Relaxed point defects in ZrO2 (Pca21)

Each is one defect in a periodic cell, named by the atoms that it adds and removes. Nearby atoms may have rearranged, and its site needn't be the most stable one. Unless it was free, the lattice is the bulk crystal's, which may come from another functional.

Fe in place of one Zr atom (FeO64Zr31, charge +4, atomic moments summing to 3.7 μB), loosely relaxed in r2SCAN:
96
Lattice="10.5737 0 0 5.2868 -10.1458 0 5.2868 0 -10.1966" pbc="T T T"
Zr 15.996 -8.943 -10.178
Zr 10.738 -3.908 -10.183
Zr 16.01 -3.872 -10.196
Zr 8.079 -1.239 -10.155
Zr 18.606 -6.315 -10.102
Zr 13.39 -6.229 -10.143
Fe 10.987 -8.86 -9.996
O 20.101 -9.867 -9.11
O 6.751 -0.078 -8.95
O 14.686 -9.968 -8.918
O 12.012 -5.246 -8.879
O 17.295 -5.235 -8.899
O 9.364 -4.869 -8.887
O 14.65 -4.863 -8.894
O 12.057 -0.141 -8.905
O 11.285 -7.937 -8.427
O 16.614 -7.892 -8.422
O 13.961 -7.246 -8.353
O 6.065 -2.809 -8.428
O 11.339 -2.841 -8.427
O 8.678 -2.175 -8.377
O 13.975 -2.131 -8.363
O 8.662 -7.223 -8.326
Zr 5.163 -1.112 -7.752
Zr 18.369 -8.926 -7.662
Zr 7.784 -3.872 -7.656
Zr 13.082 -3.853 -7.657
Zr 10.465 -1.167 -7.668
Zr 13.127 -8.942 -7.639
Zr 10.421 -6.206 -7.618
Zr 15.718 -6.239 -7.622
O 9.182 -9.945 -6.439
O 14.472 -9.949 -6.38
O 6.517 -5.232 -6.352
O 6.534 -0.183 -6.4
O 11.803 -5.218 -6.344
O 9.148 -4.872 -6.349
O 14.433 -4.858 -6.339
O 11.811 -0.175 -6.347
O 7.207 -7.939 -5.852
O 12.481 -7.919 -5.874
O 4.568 -2.2 -5.864
O 9.864 -2.224 -5.874
O 9.853 -7.26 -5.827
O 15.14 -7.259 -5.815
O 7.19 -2.835 -5.841
O 12.489 -2.813 -5.848
Zr 10.734 -8.967 -5.135
Zr 16.023 -8.958 -5.119
Zr 8.09 -6.266 -5.114
Zr 13.376 -6.245 -5.112
Zr 5.446 -3.908 -5.085
Zr 10.724 -3.915 -5.088
Zr 8.109 -1.133 -5.115
Zr 13.378 -1.105 -5.114
O 14.641 -9.938 -3.85
O 9.344 -9.962 -3.831
O 6.711 -5.274 -3.794
O 12.028 -5.252 -3.79
O 9.373 -4.918 -3.803
O 14.666 -4.905 -3.781
O 6.699 -0.209 -3.83
O 11.997 -0.201 -3.75
O 3.308 -2.271 -3.355
O 8.705 -2.279 -3.371
O 6.02 -7.919 -3.291
O 11.262 -7.921 -3.325
O 8.596 -7.31 -3.264
O 13.974 -7.312 -3.266
O 6.002 -2.864 -3.295
O 11.307 -2.836 -3.288
Zr 5.16 -6.235 -2.553
Zr 7.724 -9.004 -2.476
Zr 13.006 -9.007 -2.545
Zr 10.405 -6.242 -2.519
Zr 13.088 -3.965 -2.487
Zr 7.774 -3.911 -2.534
Zr 5.085 -1.189 -2.542
Zr 10.352 -1.102 -2.481
O 8.88 -0.055 -1.429
O 9.029 -10.064 -1.268
O 9.131 -4.902 -1.252
O 6.351 -0.169 -1.252
O 6.264 -10.125 -1.178
O 6.5 -5.324 -1.233
O 11.762 -5.256 -1.243
O 3.855 -5.107 -1.224
O 12.511 -7.943 -0.763
O 9.793 -7.311 -0.774
O 7.188 -2.895 -0.77
O 1.899 -2.849 -0.787
O 4.507 -2.309 -0.796
O 9.834 -2.239 -0.752
O 4.716 -7.659 -0.607
O 7.239 -8.035 -0.549
Zr 8.05 -1.21 -0.011

Fe in place of one Zr atom (FeO64Zr31, charge -4, atomic moments summing to 2.2 μB), loosely relaxed in r2SCAN:
96
Lattice="10.5737 0 0 5.2868 -10.1458 0 5.2868 0 -10.1966" pbc="T T T"
Zr 13.284 -6.37 -10.097
Fe 11.159 -8.043 -9.733
O 14.604 -9.956 -8.972
O 11.927 -0.215 -8.975
O 19.8 -9.982 -8.93
O 17.272 -5.285 -8.918
O 11.999 -5.181 -8.868
O 14.644 -4.892 -8.9
O 9.325 -4.847 -8.94
O 6.707 -0.281 -8.891
O 16.536 -7.992 -8.364
O 5.98 -2.902 -8.357
O 11.29 -2.868 -8.36
O 8.642 -2.203 -8.361
O 13.941 -2.22 -8.384
O 8.587 -7.218 -8.328
O 13.904 -7.211 -8.235
O 11.141 -8.136 -7.839
Zr 5.124 -1.096 -7.751
Zr 13.002 -8.981 -7.675
Zr 18.365 -8.996 -7.737
Zr 15.713 -6.26 -7.655
Zr 7.751 -3.892 -7.676
Zr 10.385 -1.178 -7.706
Zr 10.41 -6.255 -7.641
Zr 13.082 -3.88 -7.637
O 11.839 -0.221 -6.451
O 14.469 -9.978 -6.42
O 9.182 -9.938 -6.391
O 6.505 -5.266 -6.36
O 9.148 -4.874 -6.372
O 14.459 -4.872 -6.353
O 11.819 -5.279 -6.335
O 6.531 -0.245 -6.348
O 7.253 -7.978 -5.861
O 15.183 -7.247 -5.812
O 7.241 -2.905 -5.813
O 12.523 -2.899 -5.794
O 4.59 -2.194 -5.841
O 9.893 -2.195 -5.835
O 12.593 -8.024 -5.661
O 9.886 -7.208 -5.713
Zr 16.041 -8.988 -5.189
Zr 10.763 -8.947 -5.138
Zr 8.097 -6.281 -5.099
Zr 13.407 -6.262 -5.085
Zr 5.458 -3.88 -5.094
Zr 10.741 -3.897 -5.084
Zr 8.112 -1.189 -5.117
Zr 13.412 -1.181 -5.144
O 9.368 -9.985 -3.866
O 14.653 -9.951 -3.884
O 11.971 -0.2 -3.928
O 12.012 -5.27 -3.801
O 6.751 -5.247 -3.804
O 9.373 -4.9 -3.816
O 14.671 -4.908 -3.811
O 6.722 -0.206 -3.822
O 5.982 -7.953 -3.417
O 8.644 -7.28 -3.3
O 5.983 -2.877 -3.273
O 3.341 -2.2 -3.293
O 8.642 -2.235 -3.328
O 11.248 -7.989 -3.226
O 13.912 -7.248 -3.244
O 11.267 -2.899 -3.25
Zr 7.702 -8.993 -2.593
Zr 13.068 -8.976 -2.564
Zr 5.119 -1.172 -2.566
Zr 5.151 -6.32 -2.516
Zr 10.373 -6.282 -2.529
Zr 7.781 -3.897 -2.521
Zr 13.046 -3.89 -2.533
Zr 10.413 -1.14 -2.521
O 14.309 -10.123 -1.419
O 1.369 -0.363 -1.417
O 9.166 -9.917 -1.31
O 11.79 -5.298 -1.27
O 6.466 -5.22 -1.251
O 3.859 -4.853 -1.278
O 9.133 -4.897 -1.271
O 6.461 -0.183 -1.295
O 7.19 -7.875 -1.015
O 4.544 -7.245 -0.788
O 12.507 -7.987 -0.704
O 9.846 -7.259 -0.675
O 1.95 -2.948 -0.676
O 7.205 -2.859 -0.733
O 4.559 -2.17 -0.733
O 9.874 -2.23 -0.724
Zr 10.711 -8.976 -0.04
Zr 13.444 -6.291 -0.018
Zr 5.435 -3.866 -0.006
Zr 10.723 -3.926 0
Zr 2.734 -1.13 -0.049
Zr 8.114 -1.142 -0.022

Fe in place of one Zr atom (FeO64Zr31, charge -3, atomic moments summing to 3.1 μB), loosely relaxed in r2SCAN:
96
Lattice="10.5737 0 0 5.2868 -10.1458 0 5.2868 0 -10.1966" pbc="T T T"
Zr 13.312 -6.321 -10.175
Fe 11.074 -8.425 -9.799
O 14.616 -9.952 -8.967
O 19.846 -9.948 -8.951
O 11.946 -0.209 -8.971
O 17.274 -5.275 -8.915
O 11.985 -5.244 -8.877
O 9.334 -4.853 -8.933
O 14.638 -4.888 -8.91
O 6.694 -0.173 -8.936
O 16.549 -7.979 -8.366
O 5.991 -2.874 -8.377
O 11.282 -2.885 -8.368
O 8.627 -2.181 -8.36
O 13.933 -2.2 -8.373
O 8.615 -7.219 -8.329
O 13.884 -7.236 -8.318
O 11.166 -8.087 -7.803
Zr 18.369 -8.99 -7.735
Zr 15.7 -6.261 -7.662
Zr 7.754 -3.885 -7.671
Zr 10.393 -1.178 -7.704
Zr 5.123 -1.1 -7.749
Zr 13.018 -8.974 -7.648
Zr 10.397 -6.245 -7.617
Zr 13.069 -3.885 -7.648
O 14.473 -9.974 -6.417
O 9.183 -9.937 -6.399
O 6.494 -5.266 -6.366
O 9.147 -4.883 -6.373
O 14.444 -4.879 -6.362
O 6.542 -0.254 -6.371
O 11.835 -0.21 -6.446
O 11.809 -5.274 -6.335
O 7.254 -7.975 -5.849
O 15.174 -7.254 -5.829
O 7.241 -2.914 -5.81
O 12.519 -2.896 -5.81
O 4.591 -2.188 -5.846
O 9.889 -2.195 -5.845
O 9.884 -7.19 -5.683
O 12.61 -8.037 -5.636
Zr 16.044 -8.984 -5.175
Zr 10.766 -8.945 -5.153
Zr 8.081 -6.275 -5.082
Zr 13.405 -6.259 -5.072
Zr 5.449 -3.879 -5.096
Zr 10.737 -3.884 -5.077
Zr 8.109 -1.194 -5.124
Zr 13.41 -1.181 -5.148
O 9.356 -9.964 -3.866
O 14.648 -9.949 -3.886
O 11.979 -0.192 -3.92
O 12.008 -5.265 -3.804
O 6.736 -5.244 -3.805
O 9.366 -4.893 -3.812
O 14.665 -4.909 -3.812
O 6.71 -0.209 -3.836
O 5.985 -7.962 -3.367
O 8.617 -7.262 -3.253
O 5.983 -2.878 -3.27
O 11.272 -2.891 -3.255
O 3.346 -2.197 -3.303
O 8.645 -2.226 -3.33
O 11.242 -7.99 -3.231
O 13.913 -7.244 -3.227
Zr 7.712 -9.003 -2.584
Zr 13.061 -8.982 -2.573
Zr 5.119 -1.165 -2.576
Zr 5.136 -6.325 -2.489
Zr 10.386 -6.283 -2.544
Zr 7.776 -3.883 -2.538
Zr 13.049 -3.885 -2.538
Zr 10.411 -1.136 -2.523
O 14.314 -10.111 -1.418
O 1.366 -0.356 -1.409
O 9.17 -9.919 -1.307
O 11.787 -5.288 -1.273
O 6.484 -5.23 -1.251
O 3.86 -4.857 -1.278
O 9.126 -4.897 -1.267
O 6.465 -0.185 -1.298
O 7.214 -7.914 -0.891
O 12.512 -7.986 -0.707
O 4.564 -7.224 -0.725
O 9.863 -7.242 -0.678
O 1.956 -2.941 -0.683
O 7.21 -2.865 -0.728
O 4.558 -2.172 -0.738
O 9.874 -2.226 -0.727
Zr 10.721 -8.969 -0.04
Zr 13.427 -6.29 -0.02
Zr 5.435 -3.867 -0.011
Zr 10.734 -3.913 -0.005
Zr 2.75 -1.134 -0.046
Zr 8.117 -1.142 -0.029

Fe in place of one Zr atom (FeO64Zr31, charge +1, atomic moments summing to 4.7 μB), loosely relaxed in r2SCAN:
96
Lattice="10.5737 0 0 5.2868 -10.1458 0 5.2868 0 -10.1966" pbc="T T T"
Zr 13.405 -6.142 -10.158
Zr 18.607 -6.263 -10.116
Fe 10.96 -8.979 -9.955
O 19.961 -9.93 -8.992
O 14.642 -9.944 -8.93
O 12 -5.239 -8.886
O 17.297 -5.232 -8.899
O 9.36 -4.864 -8.902
O 14.659 -4.857 -8.892
O 11.999 -0.167 -8.925
O 6.702 -0.095 -8.949
O 11.303 -7.954 -8.394
O 16.594 -7.915 -8.41
O 8.658 -7.235 -8.354
O 13.928 -7.239 -8.371
O 11.282 -2.864 -8.403
O 6.018 -2.83 -8.398
O 13.917 -2.166 -8.359
O 8.619 -2.147 -8.385
Zr 18.367 -8.957 -7.681
Zr 5.094 -1.158 -7.677
Zr 10.424 -1.173 -7.661
Zr 13.107 -8.93 -7.612
Zr 15.707 -6.253 -7.623
Zr 10.405 -6.22 -7.618
Zr 7.772 -3.854 -7.625
Zr 13.05 -3.856 -7.612
O 14.456 -9.955 -6.381
O 9.153 -9.947 -6.392
O 6.49 -5.241 -6.36
O 9.138 -4.89 -6.36
O 6.518 -0.179 -6.408
O 11.807 -0.186 -6.375
O 11.777 -5.24 -6.338
O 14.419 -4.885 -6.345
O 7.224 -7.952 -5.855
O 9.858 -2.201 -5.87
O 12.508 -7.942 -5.83
O 9.871 -7.267 -5.829
O 15.144 -7.272 -5.831
O 7.213 -2.876 -5.822
O 12.491 -2.869 -5.819
O 4.568 -2.184 -5.844
Zr 10.737 -8.969 -5.109
Zr 16.033 -8.968 -5.117
Zr 8.09 -6.272 -5.103
Zr 13.38 -6.253 -5.072
Zr 5.438 -3.868 -5.098
Zr 10.724 -3.86 -5.058
Zr 8.101 -1.181 -5.111
Zr 13.38 -1.183 -5.109
O 14.65 -9.957 -3.857
O 9.346 -9.965 -3.833
O 6.709 -5.269 -3.81
O 12.011 -5.264 -3.793
O 9.358 -4.913 -3.815
O 14.659 -4.892 -3.799
O 6.704 -0.203 -3.838
O 11.992 -0.211 -3.798
O 11.279 -7.952 -3.291
O 6.031 -7.946 -3.318
O 8.639 -7.281 -3.281
O 5.997 -2.886 -3.277
O 3.35 -2.219 -3.298
O 8.665 -2.23 -3.339
O 13.965 -7.278 -3.249
O 11.286 -2.893 -3.242
Zr 7.752 -8.98 -2.587
Zr 13.055 -8.985 -2.569
Zr 5.166 -6.27 -2.598
Zr 10.411 -6.264 -2.559
Zr 7.774 -3.874 -2.568
Zr 5.108 -1.197 -2.569
Zr 13.054 -3.906 -2.533
Zr 10.378 -1.154 -2.51
O 14.252 -10.141 -1.4
O 9.079 -9.971 -1.272
O 9.145 -4.867 -1.266
O 6.405 -0.17 -1.27
O 6.497 -5.299 -1.25
O 11.765 -5.273 -1.24
O 3.867 -5.073 -1.239
O 1.13 -0.075 -1.203
O 4.533 -2.24 -0.762
O 7.255 -7.897 -0.717
O 12.556 -7.949 -0.726
O 9.807 -7.285 -0.732
O 1.938 -2.882 -0.742
O 7.202 -2.891 -0.75
O 9.859 -2.211 -0.717
O 4.833 -7.641 -0.646
Zr 10.728 -8.968 0
Zr 5.448 -3.891 -0.004
Zr 10.733 -3.868 -0.004
Zr 2.791 -1.193 -0.019
Zr 8.071 -1.181 -0.02

Fe in place of one Zr atom (FeO64Zr31, charge +3, atomic moments summing to 4.6 μB), loosely relaxed in r2SCAN:
96
Lattice="10.5737 0 0 5.2868 -10.1458 0 5.2868 0 -10.1966" pbc="T T T"
Zr 16.002 -8.959 -10.178
Zr 10.737 -3.915 -10.188
Zr 8.083 -1.231 -10.158
Zr 18.606 -6.308 -10.104
Zr 13.39 -6.228 -10.144
Fe 10.993 -8.886 -9.991
O 20.11 -9.88 -9.105
O 14.691 -9.973 -8.912
O 12.005 -5.253 -8.876
O 17.297 -5.242 -8.896
O 9.365 -4.872 -8.889
O 14.647 -4.872 -8.894
O 6.755 -0.084 -8.944
O 12.065 -0.145 -8.9
O 11.282 -7.952 -8.433
O 16.607 -7.9 -8.417
O 13.951 -7.253 -8.353
O 6.052 -2.821 -8.424
O 11.326 -2.847 -8.429
O 8.664 -2.178 -8.377
O 13.964 -2.138 -8.372
O 8.662 -7.232 -8.332
Zr 18.369 -8.926 -7.653
Zr 5.155 -1.132 -7.722
Zr 13.129 -8.953 -7.627
Zr 10.413 -6.213 -7.61
Zr 15.713 -6.241 -7.619
Zr 7.78 -3.873 -7.628
Zr 13.069 -3.851 -7.629
Zr 10.462 -1.177 -7.646
O 14.463 -9.957 -6.379
O 9.174 -9.946 -6.439
O 6.501 -5.239 -6.353
O 9.148 -4.89 -6.352
O 6.531 -0.179 -6.403
O 11.791 -5.23 -6.342
O 14.427 -4.878 -6.346
O 11.813 -0.176 -6.348
O 7.205 -7.939 -5.85
O 12.479 -7.923 -5.87
O 4.571 -2.181 -5.861
O 9.855 -2.21 -5.864
O 9.851 -7.276 -5.826
O 15.135 -7.279 -5.824
O 7.205 -2.871 -5.831
O 12.482 -2.845 -5.843
Zr 10.731 -8.981 -5.126
Zr 16.025 -8.974 -5.107
Zr 8.087 -6.265 -5.103
Zr 13.373 -6.249 -5.103
Zr 5.435 -3.864 -5.111
Zr 10.729 -3.878 -5.083
Zr 8.096 -1.175 -5.131
Zr 13.388 -1.163 -5.131
O 14.641 -9.964 -3.857
O 9.335 -9.96 -3.833
O 6.7 -5.277 -3.799
O 12.015 -5.269 -3.79
O 9.362 -4.919 -3.805
O 14.657 -4.897 -3.792
O 6.696 -0.219 -3.832
O 12.001 -0.22 -3.754
O 8.68 -2.273 -3.355
O 6.012 -7.944 -3.286
O 11.268 -7.944 -3.313
O 8.604 -7.3 -3.256
O 13.966 -7.308 -3.269
O 6.006 -2.874 -3.281
O 11.297 -2.875 -3.265
O 3.352 -2.262 -3.337
Zr 13.023 -9.013 -2.553
Zr 5.155 -6.252 -2.577
Zr 7.722 -8.996 -2.496
Zr 10.403 -6.259 -2.531
Zr 7.773 -3.928 -2.542
Zr 13.065 -3.95 -2.51
Zr 5.088 -1.178 -2.549
Zr 10.363 -1.13 -2.49
O 8.89 -0.064 -1.435
O 9.035 -10.05 -1.267
O 9.132 -4.908 -1.252
O 6.495 -5.339 -1.233
O 11.766 -5.271 -1.24
O 3.859 -5.106 -1.229
O 6.36 -0.177 -1.248
O 0.993 -0.003 -1.17
O 12.522 -7.952 -0.752
O 9.801 -7.314 -0.757
O 1.908 -2.857 -0.777
O 7.195 -2.905 -0.766
O 4.516 -2.299 -0.786
O 9.837 -2.252 -0.748
O 7.234 -8.035 -0.553
O 4.72 -7.681 -0.602
Zr 10.726 -3.889 0.001
Zr 8.056 -1.209 -0.017

Fe in place of one Zr atom (FeO128Zr63, atomic moments summing to 3.8 μB), relaxed in r2SCAN:
192
Lattice="0 10.1458 10.1966 0 10.1458 -10.1966 -10.5737 10.1458 0" pbc="T T T"
O -1.122 10.46 -9.06
O -3.865 15.028 -8.924
O -6.507 15.416 -8.915
O -7.252 18.138 -8.359
O -1.959 13.084 -8.297
Zr -0.15 9.024 -7.726
Zr -2.799 11.352 -7.671
Zr -5.459 14.04 -7.644
Zr -8.094 16.416 -7.646
O -1.405 10.351 -6.433
O -4.077 15.033 -6.372
O -6.726 15.398 -6.364
O -9.333 20.096 -6.403
O -0.699 7.972 -5.856
O -3.351 12.329 -5.822
O -5.998 13.028 -5.809
O -0.699 13.048 -5.78
O -8.637 17.399 -5.809
O -3.366 17.414 -5.843
O -6.001 18.095 -5.835
O -8.609 22.469 -5.778
Zr -2.463 8.971 -5.136
Zr -5.124 11.323 -5.105
Zr -7.777 14.023 -5.089
Zr -2.487 14.03 -5.097
Zr -10.425 16.424 -5.107
Zr -5.129 16.399 -5.101
Zr -7.768 19.105 -5.114
Zr -10.396 21.478 -5.124
O -1.221 10.329 -3.857
O -1.2 5.249 -3.803
O -3.86 9.947 -3.835
O -6.512 10.33 -3.819
O -9.161 15.013 -3.806
O -3.865 15.025 -3.82
O -6.51 15.392 -3.818
O -1.212 15.384 -3.814
O -9.154 20.094 -3.838
O -3.862 20.087 -3.831
O -6.508 20.473 -3.824
O -9.139 25.175 -3.806
O -1.931 7.933 -3.31
O -4.59 12.324 -3.272
O -1.949 13.022 -3.264
O -9.865 17.398 -3.272
O -4.587 17.401 -3.28
O -7.231 18.086 -3.285
O -1.921 18.056 -3.342
O -9.879 22.463 -3.268
O -7.225 23.174 -3.266
O -7.251 13.019 -3.232
Zr -0.135 3.863 -2.567
Zr -5.444 8.953 -2.564
Zr -0.171 8.956 -2.578
Zr -2.811 11.321 -2.565
Zr -5.468 14.019 -2.551
Zr -0.165 14.022 -2.551
Zr -8.093 16.395 -2.556
Zr -2.8 16.401 -2.563
Zr -5.458 19.102 -2.56
Zr -8.099 21.47 -2.564
Zr -2.786 6.236 -2.536
Zr -8.129 11.28 -2.528
O -1.559 20.322 -1.407
O -4.064 9.944 -1.279
O -6.692 10.337 -1.274
O -1.429 10.313 -1.294
O -4.086 15.017 -1.264
O -6.719 15.4 -1.266
O -1.438 15.391 -1.268
O -9.371 20.086 -1.281
O -4.137 20.12 -1.276
O -6.744 20.469 -1.273
O -9.362 25.165 -1.265
O -1.415 5.117 -1.249
O -9.355 14.975 -1.249
O -0.732 7.902 -0.767
O -3.364 17.42 -0.755
O -3.342 7.242 -0.726
O -5.998 7.957 -0.734
O -3.366 12.334 -0.732
O -6.048 13.005 -0.719
O -0.72 13.018 -0.722
O -8.644 17.386 -0.73
O -6.011 18.089 -0.734
O -0.713 18.068 -0.73
O -8.64 22.478 -0.729
O -3.334 22.471 -0.72
O -5.996 23.173 -0.728
O -8.617 27.528 -0.708
O -0.622 2.667 -0.562
O -8.696 12.251 -0.576
Zr -5.133 6.253 -0.016
Zr -7.788 8.981 -0.032
Zr -2.483 8.955 -0.017
Zr -5.122 11.317 -0.011
Zr -7.761 14.046 0.022
Zr -2.488 14.033 -0.002
Zr -10.409 16.383 -0.001
Zr -5.12 16.404 -0.014
Zr -7.774 19.094 -0.01
Zr -2.483 19.124 -0.043
Zr -10.41 21.473 -0.017
Zr -5.14 21.476 -0.006
Zr -7.774 24.182 -0.004
Zr -10.407 26.549 -0.007
Zr -2.501 3.845 0.051
Fe -10.256 11.494 0.23
O -9.169 10.079 1.222
O -1.219 5.278 1.286
O -3.862 9.959 1.265
O -6.505 10.341 1.277
O -1.219 10.328 1.252
O -9.148 15.032 1.297
O -3.849 15.05 1.284
O -6.502 15.404 1.272
O -1.214 15.427 1.289
O -9.143 20.108 1.265
O -3.833 20.128 1.266
O -6.496 20.469 1.273
O -9.145 25.183 1.292
O -4.588 7.264 1.811
O -1.938 7.959 1.811
O -4.578 12.346 1.814
O -1.934 13.035 1.828
O -7.217 13.053 1.849
O -9.858 17.415 1.801
O -4.561 17.424 1.807
O -7.215 18.098 1.826
O -1.923 18.177 1.826
O -9.867 22.483 1.819
O -4.576 22.498 1.816
O -7.219 23.172 1.819
O -9.852 27.597 1.807
O -9.856 12.363 1.969
Zr -2.812 6.264 2.543
Zr -5.451 8.962 2.539
Zr -0.161 8.964 2.527
Zr -2.806 11.332 2.535
Zr -2.787 16.436 2.54
Zr -5.434 19.112 2.539
Zr -8.091 21.475 2.536
Zr -0.172 3.935 2.586
Zr -8.056 11.352 2.563
Zr -5.431 14.047 2.554
Zr -0.159 14.04 2.55
Zr -8.09 16.411 2.558
O -1.437 5.274 3.842
O -4.067 9.967 3.813
O -6.697 10.337 3.831
O -1.417 10.337 3.796
O -4.056 15.047 3.83
O -6.703 15.414 3.828
O -1.433 15.414 3.837
O -9.35 20.103 3.808
O -4.056 20.11 3.813
O -6.704 20.483 3.82
O -9.368 25.189 3.836
O -9.357 15.048 3.852
O -0.703 7.954 4.339
O -3.342 12.339 4.372
O -5.983 13.034 4.373
O -0.701 13.037 4.385
O -8.636 17.418 4.374
O -3.35 17.423 4.359
O -5.981 18.106 4.37
O -8.637 22.484 4.358
Zr -2.471 8.958 5.078
Zr -5.119 11.329 5.094
Zr -7.758 14.045 5.107
Zr -2.472 14.033 5.104
Zr -10.416 16.426 5.128
Zr -5.114 16.408 5.101
Zr -7.759 19.113 5.086
Zr -10.41 21.464 5.074
O -1.212 10.333 6.328
O -9.146 20.111 6.348
O -3.841 15.033 6.383
O -6.49 15.401 6.376
O -4.584 12.337 6.911
O -9.859 17.41 6.936
O -4.561 17.393 6.934
O -7.21 18.094 6.91
O -9.857 22.465 6.927
O -1.912 13.021 6.956
Zr -2.803 11.306 7.631
Zr -5.442 14.029 7.645
Zr -0.166 8.998 7.674
Zr -8.094 16.407 7.651
O -4.074 15.023 8.931
O -6.714 15.398 8.926
O -9.307 20.04 8.895

Fe in place of one Zr atom (FeO128Zr63, charge -1, atomic moments summing to 4.8 μB), relaxed in r2SCAN:
192
Lattice="0 10.1458 10.1966 0 10.1458 -10.1966 -10.5737 10.1458 0" pbc="T T T"
O -1.194 10.379 -8.99
O -3.857 15.029 -8.924
O -6.505 15.403 -8.918
O -9.129 20.102 -8.89
O -7.225 18.101 -8.37
O -1.948 13.059 -8.333
Zr -0.157 9.011 -7.708
Zr -2.785 11.326 -7.684
Zr -5.446 14.033 -7.653
Zr -8.099 16.412 -7.649
O -1.417 10.34 -6.397
O -4.076 15.032 -6.372
O -6.723 15.4 -6.368
O -9.361 20.105 -6.363
O -0.707 7.96 -5.834
O -3.347 12.33 -5.825
O -5.997 13.027 -5.821
O -0.704 13.035 -5.811
O -8.639 17.404 -5.815
O -3.36 17.412 -5.833
O -6.001 18.099 -5.825
O -8.64 22.485 -5.818
Zr -2.47 8.961 -5.122
Zr -5.123 11.328 -5.107
Zr -7.777 14.031 -5.092
Zr -2.487 14.03 -5.106
Zr -10.424 16.41 -5.099
Zr -5.129 16.401 -5.106
Zr -7.776 19.108 -5.108
Zr -10.41 21.477 -5.108
O -1.21 5.246 -3.806
O -3.858 9.954 -3.828
O -6.503 10.332 -3.819
O -1.219 10.33 -3.832
O -9.146 15.032 -3.81
O -3.86 15.034 -3.82
O -6.505 15.404 -3.82
O -1.216 15.397 -3.816
O -9.15 20.104 -3.818
O -3.865 20.099 -3.825
O -6.51 20.477 -3.821
O -9.148 25.179 -3.815
O -1.936 7.946 -3.286
O -4.58 12.335 -3.277
O -7.232 13.026 -3.263
O -1.939 13.024 -3.273
O -9.869 17.41 -3.273
O -4.586 17.407 -3.28
O -7.231 18.099 -3.277
O -1.931 18.083 -3.308
O -9.873 22.48 -3.27
O -7.233 23.177 -3.275
Zr -5.457 8.96 -2.551
Zr -0.168 8.959 -2.561
Zr -2.812 11.327 -2.561
Zr -5.459 14.03 -2.555
Zr -0.166 14.037 -2.552
Zr -8.097 16.397 -2.552
Zr -2.803 16.414 -2.553
Zr -5.455 19.105 -2.555
Zr -8.098 21.478 -2.555
Zr -0.164 3.85 -2.52
Zr -2.801 6.245 -2.548
Zr -8.134 11.33 -2.515
O -1.534 20.372 -1.358
O -1.433 5.226 -1.256
O -4.075 9.959 -1.275
O -6.723 10.334 -1.271
O -1.435 10.327 -1.279
O -9.37 15.035 -1.262
O -4.08 15.028 -1.271
O -6.722 15.402 -1.268
O -1.438 15.396 -1.27
O -9.372 20.104 -1.271
O -4.125 20.115 -1.271
O -6.74 20.473 -1.27
O -9.364 25.178 -1.266
O -0.705 2.803 -0.699
O -3.355 7.261 -0.73
O -0.72 7.945 -0.737
O -6.005 7.956 -0.727
O -3.356 12.335 -0.729
O -8.65 12.351 -0.714
O -6 13.026 -0.725
O -0.716 13.026 -0.725
O -8.649 17.411 -0.727
O -3.364 17.415 -0.737
O -6.011 18.096 -0.728
O -0.718 18.074 -0.725
O -8.647 22.484 -0.725
O -3.366 22.473 -0.725
O -6.008 23.174 -0.733
O -8.644 27.561 -0.726
Zr -2.464 3.848 0.009
Zr -5.134 6.257 -0.008
Zr -7.807 8.99 -0.006
Zr -2.489 8.959 -0.009
Zr -5.134 11.328 -0.009
Zr -7.78 14.028 0.003
Zr -2.491 14.036 -0.004
Zr -10.418 16.398 0.001
Zr -5.124 16.405 -0.009
Zr -7.777 19.103 -0.003
Zr -2.477 19.128 -0.017
Zr -10.418 21.477 -0.007
Zr -5.14 21.477 -0.005
Zr -7.772 24.186 -0.006
Zr -10.415 26.553 0
Fe -10.337 11.447 0.091
O -1.21 5.262 1.286
O -3.863 9.96 1.273
O -6.504 10.334 1.275
O -1.222 10.331 1.268
O -9.144 15.041 1.286
O -3.857 15.04 1.28
O -6.498 15.413 1.283
O -1.217 15.408 1.283
O -9.152 20.108 1.276
O -3.863 20.106 1.27
O -6.509 20.476 1.278
O -9.146 25.175 1.285
O -4.579 7.264 1.818
O -1.936 7.952 1.813
O -9.861 12.345 1.839
O -4.579 12.341 1.816
O -7.218 13.033 1.826
O -1.936 13.027 1.82
O -9.861 17.417 1.819
O -4.575 17.415 1.823
O -7.223 18.103 1.826
O -1.928 18.124 1.828
O -9.869 22.483 1.821
O -4.577 22.484 1.82
O -7.219 23.169 1.816
O -9.866 27.562 1.82
Zr -2.807 6.25 2.541
Zr -5.457 8.959 2.54
Zr -0.166 8.963 2.539
Zr -8.099 11.329 2.538
Zr -2.811 11.331 2.543
Zr -5.449 14.039 2.545
Zr -0.164 14.038 2.549
Zr -2.798 16.419 2.542
Zr -5.444 19.113 2.542
Zr -8.093 21.477 2.542
Zr -0.157 3.891 2.553
Zr -8.092 16.406 2.552
O -1.434 5.265 3.836
O -4.076 9.962 3.821
O -6.718 10.332 3.826
O -1.431 10.33 3.811
O -9.362 15.045 3.838
O -4.072 15.038 3.828
O -6.715 15.408 3.83
O -1.435 15.406 3.833
O -9.357 20.104 3.825
O -4.062 20.105 3.818
O -6.713 20.479 3.825
O -9.369 25.181 3.834
O -0.711 7.955 4.353
O -3.355 12.339 4.37
O -5.998 13.031 4.372
O -0.716 13.022 4.363
O -8.639 17.417 4.378
O -3.355 17.411 4.369
O -5.995 18.106 4.372
O -8.639 22.487 4.355
Zr -2.478 8.959 5.095
Zr -5.129 11.33 5.092
Zr -7.772 14.039 5.095
Zr -2.479 14.032 5.101
Zr -10.418 16.418 5.114
Zr -5.127 16.406 5.097
Zr -7.77 19.118 5.103
Zr -10.412 21.472 5.085
O -1.212 10.336 6.349
O -3.857 15.034 6.375
O -6.504 15.405 6.377
O -9.15 20.108 6.385
O -4.595 12.339 6.912
O -1.941 13.022 6.926
O -9.872 17.419 6.932
O -4.578 17.406 6.926
O -7.222 18.1 6.918
O -9.864 22.492 6.887
Zr -2.807 11.314 7.645
Zr -5.448 14.035 7.643
Zr -8.107 16.414 7.646
Zr -0.167 9.003 7.685
O -4.076 15.03 8.925
O -6.724 15.407 8.924
O -9.387 20.136 8.958
